Relaxed structures: P4/mmm K2PdCl4(001) on Fd-3m C(100)

1 cell of K2PdCl4(001) on 8 of C(100), with [010] along [001]; the film is strained by +1.6% and +1.6% in the plane and −1.1% along its normal. The learned potential PET-MAD placed the film on the substrate, for up to three pairs of terminations. DFT then relaxed up to 6 Å on each side of the interface, with the rest of the substrate held and the rest of the film rigid, and the same atoms of each slab alone.

The interface (128 C, 20 Cl, 16 H, 10 K and 5 Pd atoms), relaxed in r2SCAN+rVV10:
179
Lattice="5.0329 5.0329 0 -5.0329 5.0329 0 0 0 50.4" pbc="T T F"
H -0.246 1.26 7.324
H -2.762 3.776 7.324
H -0.246 3.776 7.324
H 2.271 3.776 7.324
H -2.762 6.293 7.324
H -0.246 6.293 7.324
H 2.271 6.293 7.324
H -0.246 8.809 7.324
H 1.155 1.256 8.089
H -1.362 3.772 8.089
H 1.155 3.772 8.089
H 3.671 3.772 8.089
H -1.362 6.288 8.089
H 1.155 6.288 8.089
H 3.671 6.288 8.089
H 1.154 8.805 8.089
C 0.149 1.259 8.341
C -2.368 3.776 8.341
C 0.149 3.776 8.341
C 2.665 3.776 8.341
C -2.368 6.292 8.341
C 0.148 6.292 8.341
C 2.665 6.292 8.341
C 0.148 8.808 8.341
C -0.005 2.517 9.177
C 2.511 2.517 9.177
C -2.522 5.034 9.177
C -0.005 5.034 9.177
C 2.511 5.034 9.177
C 5.028 5.034 9.177
C -0.005 7.55 9.177
C 2.511 7.55 9.177
C -1.26 2.517 10.075
C 1.257 2.517 10.075
C -3.776 5.033 10.075
C -1.26 5.033 10.075
C 1.256 5.033 10.075
C 3.773 5.033 10.075
C -1.26 7.55 10.075
C 1.256 7.55 10.075
C -1.258 1.258 10.959
C 1.259 1.258 10.959
C -3.774 3.775 10.959
C -1.258 3.775 10.959
C 1.259 3.775 10.959
C 3.775 3.774 10.959
C -1.258 6.291 10.959
C 1.259 6.291 10.959
C 0 1.258 11.847
C -2.517 3.774 11.847
C 0 3.774 11.847
C 2.516 3.774 11.847
C -2.517 6.291 11.847
C 0 6.291 11.847
C 2.516 6.291 11.847
C 0 8.807 11.847
C 0 0 12.733
C -2.517 2.517 12.733
C 0 2.517 12.733
C 2.517 2.517 12.733
C -2.517 5.033 12.733
C 0 5.033 12.733
C 2.517 5.033 12.733
C 0 7.549 12.733
C -1.258 2.517 13.622
C 1.258 2.517 13.622
C -3.775 5.033 13.622
C -1.258 5.033 13.622
C 1.258 5.033 13.622
C 3.775 5.033 13.622
C -1.258 7.549 13.622
C 1.258 7.549 13.622
C -1.258 1.258 14.512
C 1.258 1.258 14.512
C -3.775 3.775 14.512
C -1.258 3.775 14.512
C 1.258 3.775 14.512
C 3.775 3.775 14.512
C -1.258 6.291 14.512
C 1.258 6.291 14.512
C 0 1.258 15.402
C -2.517 3.775 15.402
C 0 3.775 15.402
C 2.517 3.775 15.402
C -2.517 6.291 15.402
C 0 6.291 15.402
C 2.517 6.291 15.402
C 0 8.808 15.402
C 0 0 16.291
C -2.517 2.517 16.291
C 0 2.517 16.291
C 2.517 2.517 16.291
C -2.517 5.033 16.291
C 0 5.033 16.291
C 2.517 5.033 16.291
C 0 7.549 16.291
C -1.258 2.517 17.181
C 1.258 2.517 17.181
C -3.775 5.033 17.181
C -1.258 5.033 17.181
C 1.258 5.033 17.181
C 3.775 5.033 17.181
C -1.258 7.549 17.181
C 1.258 7.549 17.181
C -3.759 3.775 18.068
C -1.273 3.775 18.07
C 1.273 3.775 18.071
C 3.761 3.775 18.07
C -3.764 6.291 18.07
C -1.27 6.29 18.071
C 1.274 6.291 18.069
C 3.757 6.291 18.068
C -0.004 1.26 18.891
C -0.001 3.775 18.891
C 0.003 6.293 18.891
C 0.002 8.81 18.892
C -2.517 3.774 19.039
C 2.518 3.774 19.04
C -2.518 6.295 19.036
C 2.516 6.291 19.04
C 0.003 0.003 19.727
C 0 2.518 19.724
C 0.001 5.035 19.722
C 0.001 7.551 19.723
C -2.517 2.517 19.986
C 2.515 2.517 19.985
C -2.515 5.037 19.981
C 2.514 5.03 19.985
C -1.159 2.52 20.781
C 1.167 2.514 20.789
C -3.863 5.036 20.787
C -1.164 5.032 20.784
C 1.163 5.033 20.786
C 3.866 5.034 20.785
C -1.168 7.554 20.787
C 1.159 7.553 20.781
C -0.692 1.257 21.474
C 0.683 1.259 21.458
C -0.693 3.779 21.479
C 0.682 3.772 21.454
C -0.683 6.294 21.45
C 0.692 6.29 21.474
C -0.685 8.81 21.458
C 0.69 8.814 21.475
K 2.515 7.526 23.78
Cl 0.001 2.292 25.338
Cl -2.715 5.047 25.267
Cl 2.713 4.965 25.265
Cl -0.003 7.72 25.336
Pd -0.001 10.039 25.326
K -2.52 7.521 27.227
K 2.513 7.517 27.365
Cl 0.019 2.288 29.287
Cl -2.717 4.977 29.288
Cl 2.708 5.024 29.29
Cl -0.028 7.716 29.286
Pd -0.005 10.034 29.287
K -2.521 7.516 31.272
K 2.512 7.518 31.271
Cl 0.019 2.288 33.254
Cl -2.717 4.977 33.256
Cl 2.708 5.024 33.257
Cl -0.028 7.716 33.254
Pd -0.005 10.034 33.254
K -2.521 7.516 35.239
K 2.512 7.518 35.239
Cl 0.019 2.288 37.222
Cl -2.717 4.977 37.223
Cl 2.708 5.024 37.224
Cl -0.028 7.716 37.221
Pd -0.005 10.034 37.221
K -2.523 7.52 39.151
K 2.512 7.517 39.284
Cl 0 2.287 41.211
Cl -2.719 4.998 41.207
Cl 2.705 5 41.212
Cl -0.018 7.715 41.19
Pd -0.007 10.035 41.155
K -2.514 7.514 42.879

The strained slab of P4/mmm K2PdCl4(001) alone (20 Cl, 10 K and 5 Pd atoms), relaxed in r2SCAN+rVV10:
35
Lattice="5.0329 5.0329 0 -5.0329 5.0329 0 0 0 33.6" pbc="T T F"
K 2.516 7.511 7.216
Cl 0.001 2.274 8.85
Cl 2.718 4.993 8.85
Cl -2.713 4.99 8.858
Cl 0.006 7.706 8.858
Pd 0.002 10.023 8.887
K -2.514 7.511 10.762
K 2.521 7.507 10.908
Cl 0.03 2.279 12.828
Cl -2.706 4.968 12.829
Cl 2.718 5.014 12.831
Cl -0.018 7.706 12.827
Pd 0.005 10.025 12.828
K -2.511 7.507 14.813
K 2.523 7.509 14.812
Cl 0.03 2.279 16.795
Cl -2.706 4.968 16.797
Cl 2.718 5.014 16.798
Cl -0.018 7.706 16.794
Pd 0.005 10.025 16.795
K -2.511 7.507 18.78
K 2.523 7.509 18.78
Cl 0.03 2.279 20.763
Cl -2.706 4.968 20.764
Cl 2.718 5.014 20.766
Cl -0.018 7.706 20.762
Pd 0.005 10.025 20.762
K -2.513 7.511 22.692
K 2.522 7.508 22.825
Cl -2.709 4.989 24.748
Cl -0.007 7.706 24.731
Pd 0.003 10.025 24.696
Cl 0.011 2.277 24.753
Cl 2.715 4.99 24.753
K -2.503 7.505 26.42
